Relaxed crystal structures

Mg8Hg7TcSe8S8 (R3m), relaxed in r2SCAN+rVV10:
{"group": "R3m", "cell": {"a": 8.322, "c": 40.862}, "sites": [["Mg", "3a", 0, 0, 0], ["Mg", "9b", 0.4993, 0.5007, -0.0006], ["Mg", "3a", 0, 0, 0.5], ["Mg", "9b", 0.4993, 0.5007, 0.4998], ["Tc", "3a", 0, 0, 0.2416], ["Hg", "9b", 0.4987, 0.5013, 0.2449], ["Hg", "3a", 0, 0, 0.7428], ["Hg", "9b", 0.4997, 0.5003, 0.7444], ["Se", "3a", 0, 0, 0.437], ["Se", "9b", 0.4988, 0.5012, 0.4367], ["Se", "3a", 0, 0, 0.9371], ["Se", "9b", 0.4936, 0.5064, 0.9362], ["S", "3a", 0, 0, 0.1811], ["S", "9b", 0.4998, 0.5002, 0.1823], ["S", "3a", 0, 0, 0.6806], ["S", "9b", 0.5001, 0.4999, 0.682]]}

LiMg7Hg7MoSe8S8 (Pm), relaxed in r2SCAN+rVV10:
{"group": "Pm", "cell": {"a": 8.331, "b": 8.25, "c": 11.752, "beta": 88.98}, "sites": [["Mo", "1a", 1.0227, 0, 0.0025], ["Hg", "1b", -0.0008, 0.5, -0.0047], ["Hg", "2c", 0.7659, 0.2403, 0.2429], ["Hg", "1a", 0.4942, 0, 0.4978], ["Hg", "1b", 0.5, 0.5, 0.5018], ["Hg", "2c", 0.2677, 0.2482, 0.7543], ["S", "1a", 0.248, 0, 0.1276], ["S", "1b", 0.247, 0.5, 0.1215], ["S", "2c", 0.0042, 0.2506, 0.3754], ["S", "1a", 0.745, 0, 0.6221], ["S", "1b", 0.75, 0.5, 0.6274], ["S", "2c", 0.504, 0.2489, 0.8783], ["Li", "1a", 0.4806, 0, 0.9871], ["Mg", "1b", 0.4804, 0.5, 0.9869], ["Mg", "2c", 0.2355, 0.2528, 0.2407], ["Mg", "1a", 0.9776, 0, 0.4894], ["Mg", "1b", 0.9776, 0.5, 0.4904], ["Mg", "2c", 0.7249, 0.2471, 0.7402], ["Se", "1a", 0.7545, 0, 0.0943], ["Se", "1b", 0.7303, 0.5, 0.1141], ["Se", "2c", 0.4916, 0.2511, 0.3601], ["Se", "1a", 0.2258, 0, 0.6163], ["Se", "1b", 0.2262, 0.5, 0.6191], ["Se", "2c", 0.9798, 0.2298, 0.8683]]}

Mg7Hg7ZnMoSe8S8 (Pm), relaxed in r2SCAN+rVV10:
{"group": "Pm", "cell": {"a": 8.388, "b": 8.338, "c": 11.562, "beta": 89.34}, "sites": [["Mo", "1a", 1.006, 0, 0.02], ["Hg", "1b", 0.0077, 0.5, -0.0054], ["Hg", "2c", 0.7504, 0.2478, 0.2425], ["Hg", "1a", 0.5036, 0, 0.5021], ["Hg", "1b", 0.4997, 0.5, 0.5064], ["Hg", "2c", 0.2389, 0.2458, 0.7534], ["S", "1a", 0.2653, 0, 0.1178], ["S", "1b", 0.2507, 0.5, 0.1241], ["S", "2c", -0.0012, 0.2493, 0.3695], ["S", "1a", 0.7519, 0, 0.626], ["S", "1b", 0.7512, 0.5, 0.6305], ["S", "2c", 0.4916, 0.2424, 0.8759], ["Zn", "1a", 0.48, 0, 0.9823], ["Mg", "1b", 0.477, 0.5, 0.9871], ["Mg", "2c", 0.2352, 0.2494, 0.2374], ["Mg", "1a", 0.9775, 0, 0.4856], ["Mg", "1b", 0.9764, 0.5, 0.4868], ["Mg", "2c", 0.7272, 0.247, 0.7438], ["Se", "1a", 0.7257, 0, 0.0983], ["Se", "1b", 0.7303, 0.5, 0.1082], ["Se", "2c", 0.4844, 0.251, 0.3652], ["Se", "1a", 0.2273, 0, 0.6119], ["Se", "1b", 0.2236, 0.5, 0.6188], ["Se", "2c", 0.9731, 0.2316, 0.8792]]}

LiMg7Hg7TcSe8S8 (Pm), relaxed in r2SCAN+rVV10:
{"group": "Pm", "cell": {"a": 8.313, "b": 8.313, "c": 11.631, "beta": 89.87}, "sites": [["Tc", "1a", -0.0054, 0, 0.0013], ["Hg", "1b", -0.0015, 0.5, -0.0172], ["Hg", "2c", 0.76, 0.2489, 0.2447], ["Hg", "1a", 0.5026, 0, 0.4959], ["Hg", "1b", 0.4916, 0.5, 0.4993], ["Hg", "2c", 0.2773, 0.2438, 0.7523], ["S", "1a", 0.2205, 0, 0.1159], ["S", "1b", 0.245, 0.5, 0.121], ["S", "2c", 0.0028, 0.2512, 0.3776], ["S", "1a", 0.7495, 0, 0.625], ["S", "1b", 0.7479, 0.5, 0.6281], ["S", "2c", 0.5116, 0.2491, 0.8817], ["Li", "1a", 0.4702, 0, 0.9858], ["Mg", "1b", 0.4782, 0.5, 0.9887], ["Mg", "2c", 0.2243, 0.2518, 0.2348], ["Mg", "1a", 0.9774, 0, 0.4891], ["Mg", "1b", 0.9758, 0.5, 0.4918], ["Mg", "2c", 0.7312, 0.2479, 0.7431], ["Se", "1a", 0.7489, 0, 0.1023], ["Se", "1b", 0.7353, 0.5, 0.1108], ["Se", "2c", 0.4838, 0.2497, 0.3579], ["Se", "1a", 0.2319, 0, 0.6132], ["Se", "1b", 0.225, 0.5, 0.6232], ["Se", "2c", 0.9931, 0.2229, 0.8712]]}

Mg7Hg7ZnTcSe8S8 (Pm), relaxed in r2SCAN+rVV10:
{"group": "Pm", "cell": {"a": 8.308, "b": 8.275, "c": 11.657, "beta": 89.59}, "sites": [["Tc", "1a", 0.0034, 0, 0.0077], ["Hg", "1b", 0.0002, 0.5, -0.0153], ["Hg", "2c", 0.7539, 0.2463, 0.2418], ["Hg", "1a", 0.5041, 0, 0.4971], ["Hg", "1b", 0.4994, 0.5, 0.5046], ["Hg", "2c", 0.2456, 0.2438, 0.7546], ["S", "1a", 0.2528, 0, 0.1137], ["S", "1b", 0.2442, 0.5, 0.1219], ["S", "2c", 0.0008, 0.25, 0.3715], ["S", "1a", 0.7511, 0, 0.6246], ["S", "1b", 0.7517, 0.5, 0.6319], ["S", "2c", 0.496, 0.2416, 0.8797], ["Zn", "1a", 0.4813, 0, 0.989], ["Mg", "1b", 0.4747, 0.5, 0.9902], ["Mg", "2c", 0.2321, 0.2497, 0.2352], ["Mg", "1a", 0.9785, 0, 0.4862], ["Mg", "1b", 0.9776, 0.5, 0.4886], ["Mg", "2c", 0.726, 0.2451, 0.7437], ["Se", "1a", 0.7409, 0, 0.0972], ["Se", "1b", 0.7305, 0.5, 0.1092], ["Se", "2c", 0.4847, 0.2522, 0.3622], ["Se", "1a", 0.2307, 0, 0.6109], ["Se", "1b", 0.226, 0.5, 0.6211], ["Se", "2c", 0.9766, 0.222, 0.8767]]}

LiMg7Hg7TcSe8S8 (Pm), relaxed in r2SCANh:
{"group": "Pm", "cell": {"a": 8.337, "b": 8.326, "c": 11.684, "beta": 89.95}, "sites": [["Tc", "1a", -0.0046, 0, 0.0012], ["Hg", "1b", -0.0023, 0.5, -0.0116], ["Hg", "2c", 0.7571, 0.2481, 0.2447], ["Hg", "1a", 0.5009, 0, 0.4979], ["Hg", "1b", 0.4942, 0.5, 0.4988], ["Hg", "2c", 0.2724, 0.2451, 0.7521], ["S", "1a", 0.2203, 0, 0.116], ["S", "1b", 0.2463, 0.5, 0.1217], ["S", "2c", 0.0009, 0.2509, 0.3763], ["S", "1a", 0.7493, 0, 0.6249], ["S", "1b", 0.7493, 0.5, 0.6272], ["S", "2c", 0.5091, 0.2505, 0.8788], ["Li", "1a", 0.4721, 0, 0.9839], ["Mg", "1b", 0.4784, 0.5, 0.9875], ["Mg", "2c", 0.2244, 0.2513, 0.2356], ["Mg", "1a", 0.9773, 0, 0.489], ["Mg", "1b", 0.977, 0.5, 0.4909], ["Mg", "2c", 0.7311, 0.2483, 0.743], ["Se", "1a", 0.75, 0, 0.1025], ["Se", "1b", 0.7333, 0.5, 0.1122], ["Se", "2c", 0.4835, 0.2486, 0.3592], ["Se", "1a", 0.2308, 0, 0.6141], ["Se", "1b", 0.2267, 0.5, 0.6212], ["Se", "2c", 0.9915, 0.2257, 0.873]]}

Mg8Hg7RuSe8S7Cl (Cm), relaxed in r2SCAN+rVV10:
{"group": "Cm", "cell": {"a": 14.478, "b": 8.394, "c": 14.273, "beta": 109.52}, "sites": [["Mg", "2a", 0, 0, 0], ["Mg", "2a", 0.0017, 0, 0.5072], ["Mg", "2a", 0.4898, 0, 0.5022], ["Mg", "2a", 0.5008, 0, 0.0022], ["Mg", "4b", 0.2514, 0.253, 0.9997], ["Mg", "4b", 0.2564, 0.2334, 0.5046], ["Hg", "2a", 0.2336, 0, 0.7545], ["Hg", "2a", 0.2464, 0, 0.2325], ["Hg", "2a", 0.7442, 0, 0.2373], ["Hg", "4b", 0.0042, 0.2517, 0.7538], ["Hg", "4b", 0.4956, 0.2549, 0.2375], ["Ru", "2a", 0.7536, 0, 0.7354], ["Se", "2a", 0.43, 0, 0.813], ["Se", "2a", 0.4394, 0, 0.313], ["Se", "2a", 0.9309, 0, 0.8085], ["Se", "2a", 0.9366, 0, 0.3161], ["Se", "4b", 0.1886, 0.2475, 0.3145], ["Se", "4b", 0.1937, 0.277, 0.808], ["S", "2a", 0.1827, 0, 0.0429], ["S", "2a", 0.183, 0, 0.5548], ["S", "2a", 0.6829, 0, 0.0485], ["S", "4b", 0.4337, 0.2509, 0.0487], ["S", "4b", 0.4353, 0.2504, 0.5544], ["Cl", "2a", 0.6803, 0, 0.5403]]}

Mg8Hg7RuSe8S8 (Cm), relaxed in r2SCAN+rVV10:
{"group": "Cm", "cell": {"a": 14.368, "b": 8.341, "c": 14.362, "beta": 109.16}, "sites": [["Mg", "2a", 0, 0, 0], ["Mg", "2a", 0.0019, 0, 0.5025], ["Mg", "2a", 0.4991, 0, 0.5016], ["Mg", "2a", 0.5017, 0, 0.0022], ["Mg", "4b", 0.2505, 0.2523, 0.9979], ["Mg", "4b", 0.2508, 0.2488, 0.503], ["Hg", "2a", 0.2409, 0, 0.7413], ["Hg", "2a", 0.2438, 0, 0.2297], ["Hg", "2a", 0.744, 0, 0.2359], ["Hg", "4b", -0.0029, 0.2519, 0.7369], ["Hg", "4b", 0.495, 0.2508, 0.2351], ["Ru", "2a", 0.7484, 0, 0.7269], ["Se", "2a", 0.4368, 0, 0.8135], ["Se", "2a", 0.4367, 0, 0.3117], ["Se", "2a", 0.9318, 0, 0.8097], ["Se", "2a", 0.9372, 0, 0.313], ["Se", "4b", 0.188, 0.2475, 0.3125], ["Se", "4b", 0.1918, 0.2678, 0.807], ["S", "2a", 0.1821, 0, 0.0418], ["S", "2a", 0.1838, 0, 0.5504], ["S", "2a", 0.6836, 0, 0.0477], ["S", "4b", 0.433, 0.2503, 0.0471], ["S", "4b", 0.433, 0.2508, 0.5485], ["S", "2a", 0.682, 0, 0.5493]]}

Mg8Hg7RhSe8S8 (R3m), relaxed in r2SCAN+rVV10:
{"group": "R3m", "cell": {"a": 8.315, "c": 40.581}, "sites": [["Mg", "3a", 0, 0, 0], ["Mg", "9b", 0.499, 0.501, -0.001], ["Mg", "3a", 0, 0, 0.5003], ["Mg", "9b", 0.5008, 0.4992, 0.501], ["Rh", "3a", 0, 0, 0.2445], ["Hg", "9b", 0.498, 0.502, 0.2454], ["Hg", "3a", 0, 0, 0.7436], ["Hg", "9b", 0.4997, 0.5003, 0.7445], ["Se", "3a", 0, 0, 0.4369], ["Se", "9b", 0.4996, 0.5004, 0.4373], ["Se", "3a", 0, 0, 0.937], ["Se", "9b", 0.4904, 0.5096, 0.9351], ["S", "3a", 0, 0, 0.1851], ["S", "9b", 0.4998, 0.5002, 0.1823], ["S", "3a", 0, 0, 0.6804], ["S", "9b", 0.5001, 0.4999, 0.6817]]}

Mg7Hg8TcSe8S8 (R3m), relaxed in r2SCAN+rVV10:
{"group": "R3m", "cell": {"a": 8.354, "c": 40.877}, "sites": [["Tc", "3a", 0, 0, 0.002], ["Mg", "9b", 0.5006, 0.4994, -0.0002], ["Mg", "3a", 0, 0, 0.5005], ["Mg", "9b", 0.5001, 0.4999, 0.4999], ["Hg", "3a", 0, 0, 0.2445], ["Hg", "9b", 0.5007, 0.4993, 0.2444], ["Hg", "3a", 0, 0, 0.7444], ["Hg", "9b", 0.5006, 0.4994, 0.7448], ["Se", "3a", 0, 0, 0.4376], ["Se", "9b", 0.4999, 0.5001, 0.4368], ["Se", "3a", 0, 0, 0.9379], ["Se", "9b", 0.5001, 0.4999, 0.9368], ["S", "3a", 0, 0, 0.182], ["S", "9b", 0.5003, 0.4997, 0.182], ["S", "3a", 0, 0, 0.682], ["S", "9b", 0.5031, 0.4969, 0.6825]]}

Mg7Hg8ReSe8S8 (R3m), relaxed in r2SCAN+rVV10:
{"group": "R3m", "cell": {"a": 8.341, "c": 40.838}, "sites": [["Re", "3a", 0, 0, 0.0043], ["Mg", "9b", 0.5016, 0.4984, -0.0007], ["Mg", "3a", 0, 0, 0.5004], ["Mg", "9b", 0.5003, 0.4997, 0.4999], ["Hg", "3a", 0, 0, 0.2449], ["Hg", "9b", 0.5034, 0.4966, 0.2445], ["Hg", "3a", 0, 0, 0.7446], ["Hg", "9b", 0.5001, 0.4999, 0.7445], ["Se", "3a", 0, 0, 0.4372], ["Se", "9b", 0.5001, 0.4999, 0.4368], ["Se", "3a", 0, 0, 0.9405], ["Se", "9b", 0.5008, 0.4992, 0.9365], ["S", "3a", 0, 0, 0.1821], ["S", "9b", 0.5005, 0.4995, 0.1819], ["S", "3a", 0, 0, 0.6822], ["S", "9b", 0.5009, 0.4991, 0.6818]]}

Mg7Hg8TcSe8S8 (R3m), relaxed in r2SCAN:
{"group": "R3m", "cell": {"a": 8.393, "c": 41.079}, "sites": [["Tc", "3a", 0, 0, 0.0015], ["Mg", "9b", 0.5005, 0.4995, -0.0002], ["Mg", "3a", 0, 0, 0.5003], ["Mg", "9b", 0.5001, 0.4999, 0.4998], ["Hg", "3a", 0, 0, 0.2446], ["Hg", "9b", 0.5003, 0.4997, 0.2444], ["Hg", "3a", 0, 0, 0.7445], ["Hg", "9b", 0.5005, 0.4995, 0.7449], ["Se", "3a", 0, 0, 0.4375], ["Se", "9b", 0.4999, 0.5001, 0.4368], ["Se", "3a", 0, 0, 0.9376], ["Se", "9b", 0.5002, 0.4998, 0.9368], ["S", "3a", 0, 0, 0.1821], ["S", "9b", 0.5002, 0.4998, 0.182], ["S", "3a", 0, 0, 0.6821], ["S", "9b", 0.503, 0.497, 0.6825]]}
